Relaxed structures: Fm-3m Al(100) on Fm-3m PbTe(100)

13 cells of Al(100) on 5 of PbTe(100), with [05-1] along [01-3]; the film is strained by +1.5% and +1.5% in the plane and −1.4% along its normal. The learned potential PET-MAD placed the film on the substrate, for up to three pairs of terminations. DFT then relaxed up to 6 Å on each side of the interface, with the rest of the substrate held and the rest of the film rigid, and the same atoms of each slab alone.

The interface (Al78Pb35Te35), relaxed in r2SCAN+rVV10:
148
Lattice="4.6017 9.2034 0 -9.2034 4.6017 0 0 0 46.08" pbc="T T F"
Te -2.306 2.303 6.909
Te -6.907 6.905 6.909
Te -2.306 6.905 6.909
Te 2.296 6.905 6.909
Te -2.306 11.506 6.909
Pb -0.006 0.011 7.059
Pb -4.607 4.613 7.059
Pb -0.006 4.613 7.059
Pb -4.607 9.214 7.059
Pb -0.006 9.214 7.059
Pb -2.298 2.302 10.031
Pb -6.9 6.903 10.031
Pb -2.298 6.903 10.031
Pb 2.304 6.903 10.031
Pb -2.298 11.505 10.031
Te -4.602 4.597 10.131
Te 0 4.597 10.131
Te -4.602 9.199 10.131
Te 0 9.199 10.131
Te -4.602 13.801 10.131
Pb 0 0 13.424
Te -2.301 2.301 13.424
Pb -4.602 4.602 13.424
Pb 0 4.602 13.424
Te -6.902 6.902 13.424
Te -2.301 6.902 13.424
Te 2.301 6.902 13.424
Pb -4.602 9.203 13.424
Pb 0 9.203 13.424
Te -2.301 11.504 13.424
Te 0 0 16.678
Pb -2.301 2.301 16.678
Te -4.602 4.602 16.678
Te 0 4.602 16.678
Pb -6.902 6.902 16.678
Pb -2.301 6.902 16.678
Pb 2.301 6.902 16.678
Te -4.602 9.203 16.678
Te 0 9.203 16.678
Pb -2.301 11.504 16.678
Pb 0 0 19.932
Te -2.301 2.301 19.932
Pb -4.602 4.602 19.932
Pb 0 4.602 19.932
Te -6.902 6.902 19.932
Te -2.301 6.902 19.932
Te 2.301 6.902 19.932
Pb -4.602 9.203 19.932
Pb 0 9.203 19.932
Te -2.301 11.504 19.932
Pb -2.311 2.311 23.11
Te -0.008 4.6 23.149
Te -0.019 0.011 23.152
Te -4.6 4.612 23.152
Pb -6.891 6.914 23.169
Pb -2.311 6.933 23.169
Pb 2.296 6.891 23.173
Te -4.61 9.21 23.218
Te -0.007 9.223 23.154
Pb -2.33 11.511 23.173
Te -2.317 2.327 26.433
Pb 0.031 4.57 26.424
Pb -4.561 4.67 26.43
Pb 4.528 9.182 26.428
Pb -0.059 9.286 26.436
Te -2.302 11.65 26.441
Te -6.932 6.811 26.457
Te -2.194 6.909 26.45
Te 2.171 6.935 26.45
Pb -4.603 9.233 26.857
Al -2.319 2.374 29.23
Al -6.227 3.406 29.245
Al -7.605 5.937 29.236
Al -1.283 6.288 29.237
Al 1.247 7.666 29.243
Al 0.16 3.864 29.361
Al -3.808 4.849 29.363
Al -5.141 7.359 29.385
Al -2.699 8.753 29.391
Al 3.777 9.096 29.362
Al -6.534 9.803 29.374
Al -0.194 10.085 29.364
Al -4.091 11.194 29.381
Al -0.364 1.844 31.214
Al -4.27 2.908 31.221
Al -1.785 4.329 31.217
Al 1.753 9.625 31.217
Al -5.694 5.367 31.255
Al 0.677 5.751 31.251
Al -3.185 6.785 31.261
Al 3.155 7.166 31.258
Al -7.11 7.847 31.257
Al -0.706 8.202 31.259
Al -4.619 9.277 31.335
Al -2.126 10.709 31.263
Al -3.543 13.187 31.256
Al -2.315 2.377 33.167
Al -6.198 3.438 33.196
Al 0.156 3.804 33.196
Al -3.745 4.848 33.197
Al -7.639 5.917 33.194
Al -1.254 6.256 33.194
Al -5.145 7.319 33.199
Al 1.225 7.697 33.195
Al -2.659 8.75 33.2
Al 3.713 9.106 33.196
Al -6.577 9.806 33.199
Al -0.187 10.151 33.197
Al -4.09 11.238 33.2
Al -0.369 1.845 35.153
Al -4.263 2.907 35.153
Al -1.785 4.323 35.153
Al -5.679 5.385 35.153
Al 0.693 5.739 35.153
Al -3.201 6.801 35.153
Al 3.171 7.155 35.153
Al -7.095 7.863 35.153
Al -0.723 8.216 35.153
Al -4.617 9.278 35.153
Al 1.755 9.632 35.153
Al -2.139 10.694 35.153
Al -3.555 13.172 35.153
Al -2.317 2.374 37.143
Al -6.211 3.436 37.143
Al 0.161 3.79 37.143
Al -3.733 4.852 37.143
Al -7.627 5.914 37.143
Al -1.255 6.268 37.143
Al -5.149 7.33 37.143
Al 1.223 7.684 37.143
Al -2.671 8.746 37.143
Al 3.7 9.1 37.143
Al -6.565 9.808 37.143
Al -0.193 10.162 37.143
Al -4.087 11.224 37.143
Al -0.37 1.843 39.149
Al -4.264 2.905 39.149
Al -1.786 4.32 39.149
Al -5.68 5.382 39.149
Al 0.692 5.736 39.149
Al -3.202 6.798 39.149
Al 3.17 7.152 39.149
Al -7.096 7.86 39.149
Al -0.724 8.214 39.149
Al -4.618 9.276 39.149
Al 1.754 9.63 39.149
Al -2.14 10.692 39.149
Al -3.556 13.17 39.149

The strained slab of Fm-3m Al(100) alone (Al78), relaxed in r2SCAN+rVV10:
78
Lattice="4.6017 9.2034 0 -9.2034 4.6017 0 0 0 23.04" pbc="T T F"
Al -2.309 2.386 6.576
Al -6.203 3.448 6.576
Al 0.168 3.802 6.576
Al -3.725 4.864 6.576
Al -7.619 5.926 6.576
Al -1.247 6.279 6.576
Al -5.141 7.341 6.576
Al 1.23 7.695 6.576
Al -2.663 8.757 6.576
Al 3.708 9.111 6.576
Al -6.557 9.819 6.576
Al -0.186 10.173 6.576
Al -4.079 11.235 6.576
Al -0.362 1.855 8.571
Al -4.256 2.917 8.571
Al -1.778 4.333 8.571
Al -5.672 5.395 8.571
Al 0.7 5.749 8.571
Al -3.194 6.811 8.571
Al 3.177 7.165 8.571
Al -7.088 7.873 8.571
Al -0.716 8.227 8.571
Al -4.61 9.289 8.571
Al 1.762 9.643 8.571
Al -2.132 10.704 8.571
Al -3.548 13.182 8.571
Al -2.309 2.387 10.556
Al -6.203 3.449 10.556
Al 0.169 3.803 10.556
Al -3.725 4.864 10.556
Al -7.619 5.926 10.556
Al -1.247 6.28 10.556
Al -5.141 7.342 10.556
Al 1.231 7.696 10.556
Al -2.663 8.758 10.556
Al 3.708 9.112 10.556
Al -6.557 9.82 10.556
Al -0.185 10.174 10.556
Al -4.079 11.236 10.556
Al -0.362 1.856 12.518
Al -4.256 2.918 12.518
Al -1.778 4.334 12.518
Al -5.672 5.396 12.518
Al 0.7 5.75 12.518
Al -3.194 6.812 12.518
Al 3.178 7.166 12.518
Al -7.088 7.874 12.518
Al -0.716 8.228 12.518
Al -4.61 9.29 12.518
Al 1.762 9.643 12.518
Al -2.132 10.706 12.518
Al -3.548 13.183 12.518
Al -2.31 2.386 14.508
Al -6.204 3.447 14.508
Al 0.168 3.802 14.508
Al -3.726 4.863 14.508
Al -7.62 5.925 14.508
Al -1.248 6.279 14.508
Al -5.142 7.341 14.508
Al 1.229 7.695 14.508
Al -2.664 8.757 14.508
Al 3.707 9.111 14.508
Al -6.558 9.819 14.508
Al -0.186 10.173 14.508
Al -4.08 11.235 14.508
Al -0.363 1.854 16.514
Al -4.257 2.916 16.514
Al -1.779 4.332 16.514
Al -5.673 5.393 16.514
Al 0.699 5.747 16.514
Al -3.195 6.809 16.514
Al 3.176 7.163 16.514
Al -7.089 7.871 16.514
Al -0.717 8.225 16.514
Al -4.611 9.287 16.514
Al 1.76 9.641 16.514
Al -2.133 10.703 16.514
Al -3.549 13.181 16.514
